Relaxed crystal structures

VB2O4 (C2/c), relaxed in HSE06:
{"group": "C2/c", "cell": {"a": 9.562, "b": 5.554, "c": 4.429, "beta": 108.63}, "sites": [["V", "4e", 0, 0.1407, 0.25], ["B", "8f", 0.1867, 0.3927, 0.8756], ["O", "8f", 0.139, 0.4125, 0.5334], ["O", "8f", 0.1484, 0.1508, 0.9804]]}

AlVO3 (R3c), relaxed in HSE06:
{"group": "R3c", "cell": {"a": 4.921, "c": 13.268}, "sites": [["V", "6a", 0, 0, 0.351], ["Al", "6a", 0, 0, 0.1454], ["O", "18b", 0.2902, -0.0243, 0.2458]]}

Al3VO6 (R3), relaxed in HSE06:
{"group": "R3", "cell": {"a": 4.836, "c": 13.155}, "sites": [["V", "3a", 0, 0, 0.351], ["Al", "3a", 0, 0, 0.1455], ["Al", "3a", 0, 0, 0.6453], ["Al", "3a", 0, 0, 0.8482], ["O", "9b", 0.3101, -0.004, 0.245], ["O", "9b", 0.6924, 0.9807, 0.7484]]}

Al11V4O24 (R3), relaxed in HSE06:
{"group": "R3", "cell": {"a": 9.603, "c": 13.216}, "sites": [["V", "3a", 0, 0, 0.353], ["V", "9b", 0.4897, 0.5175, 0.3522], ["Al", "3a", 0, 0, 0.1456], ["Al", "9b", 0.495, 0.5002, 0.1525], ["Al", "9b", 0.4963, 0.5013, 0.6489], ["Al", "3a", 0, 0, 0.8537], ["Al", "9b", 0.4981, 0.5001, 0.8523], ["O", "9b", 0.8467, 0.0046, 0.247], ["O", "9b", 0.3425, -0.0035, 0.2534], ["O", "9b", 0.8428, 0.4978, 0.2493], ["O", "9b", 0.3478, 0.4858, 0.2476], ["O", "9b", 0.1606, -0.0008, 0.7613], ["O", "9b", 0.657, 0.0042, 0.7474], ["O", "9b", 0.1539, 0.5014, 0.7496], ["O", "9b", 0.6506, 0.506, 0.7544]]}

Cr11V4O24 (R3), relaxed in HSE06:
{"group": "R3", "cell": {"a": 9.88, "c": 13.628}, "sites": [["V", "3a", 0, 0, 0.352], ["V", "9b", 0.4898, 0.5144, 0.3528], ["Cr", "3a", 0, 0, 0.1514], ["Cr", "9b", 0.4981, 0.5, 0.1576], ["Cr", "9b", 0.4999, 0.503, 0.6534], ["Cr", "3a", 0, 0, 0.8482], ["Cr", "9b", 0.4965, 0.4985, 0.8487], ["O", "9b", 0.849, 0.0027, 0.2496], ["O", "9b", 0.3461, -0.0061, 0.2545], ["O", "9b", 0.8441, 0.4957, 0.2511], ["O", "9b", 0.3484, 0.4854, 0.2517], ["O", "9b", 0.1569, -0.012, 0.7594], ["O", "9b", 0.654, -0.0019, 0.749], ["O", "9b", 0.1538, 0.4953, 0.749], ["O", "9b", 0.6515, 0.5008, 0.7527]]}

Cr8V3O18 (P1), relaxed in HSE06:
{"group": "P1", "cell": {"a": 8.533, "b": 8.543, "c": 5.359, "alpha": 105.42, "beta": 57.89, "gamma": 119.95}, "sites": [["V", "1a", 0.648, 0, 0.056], ["V", "1a", 1.0368, 0.6881, 0.0458], ["V", "1a", 0.3395, 0.3031, 0.052], ["Cr", "1a", 0.8661, -0.0031, 0.465], ["Cr", "1a", 0.1993, 0.6534, 0.4613], ["Cr", "1a", 0.5485, 0.3423, 0.463], ["Cr", "1a", 0.71, 0.6656, 0.9484], ["Cr", "1a", 0.0389, 0.3281, 0.9586], ["Cr", "1a", 0.1801, -0.0058, 0.5373], ["Cr", "1a", 0.5158, 0.6683, 0.538], ["Cr", "1a", 0.8433, 0.33, 0.5399], ["O", "1a", 0.8832, 0.8987, 0.7429], ["O", "1a", 0.2131, 0.564, 0.7515], ["O", "1a", 0.5543, 0.2523, 0.7499], ["O", "1a", 0.8674, 0.198, 0.7579], ["O", "1a", 0.1937, 0.8524, 0.7411], ["O", "1a", 0.546, 0.5402, 0.7445], ["O", "1a", 0.5814, 0.889, 0.7501], ["O", "1a", 0.9045, 0.5559, 0.7512], ["O", "1a", 0.2422, 0.2263, 0.7512], ["O", "1a", 0.1702, 0.1159, 0.2725], ["O", "1a", 0.5082, 0.7692, 0.2431], ["O", "1a", 0.8513, 0.4428, 0.2407], ["O", "1a", 0.1524, 0.7773, 0.2661], ["O", "1a", 0.5059, 0.4596, 0.2426], ["O", "1a", 0.8323, 0.1222, 0.2431], ["O", "1a", 0.4879, 0.1008, 0.2753], ["O", "1a", 0.8204, 0.7673, 0.2401], ["O", "1a", 0.1513, 0.4225, 0.2402]]}

Be4B6O13 (I-43m), relaxed in HSE06:
{"group": "I-43m", "cell": {"a": 6.959}, "sites": [["Be", "8c", 0.153, 0.153, 0.153], ["B", "12d", 0.25, 0.5, 0], ["O", "24g", 0.1315, 0.1315, 0.3873], ["O", "2a", 0, 0, 0]]}

Be4B6O13 (I-43m), relaxed in r2SCANh:
{"group": "I-43m", "cell": {"a": 6.956}, "sites": [["Be", "8c", 0.1528, 0.1528, 0.1528], ["B", "12d", 0.25, 0.5, 0], ["O", "24g", 0.1314, 0.1314, 0.3871], ["O", "2a", 0, 0, 0]]}

Be4B6O13 (P3), relaxed in HSE06:
{"group": "P3", "cell": {"a": 7.081, "c": 4.28}, "sites": [["Be", "1a", 0, 0, 0.385], ["Be", "3d", 0.2427, 0.053, 0.8877], ["B", "3d", 0.5129, 0.8919, 0.8812], ["B", "3d", 0.3564, 0.2956, 0.3838], ["O", "1a", 0, 0, 0.0089], ["O", "3d", 0.2434, 0.0922, 0.5142], ["O", "3d", 0.4137, 0.4705, 0.5554], ["O", "3d", 0.394, 0.3077, 0.0601], ["O", "3d", 0.2912, 0.8446, 0.9627]]}

Be4B6O13 (R3m), relaxed in HSE06:
{"group": "R3m", "cell": {"a": 9.936, "c": 6.199}, "sites": [["Be", "3a", 0, 0, 0.55], ["Be", "9b", 0.1036, 0.8964, 0.8661], ["B", "18c", -0.0025, 0.7463, 0.4944], ["O", "3a", 0, 0, 0.8392], ["O", "9b", 0.0854, 0.9146, 0.4512], ["O", "9b", 0.1717, 0.8283, 0.0773], ["O", "18c", 0.7343, 0.9984, 0.7306]]}
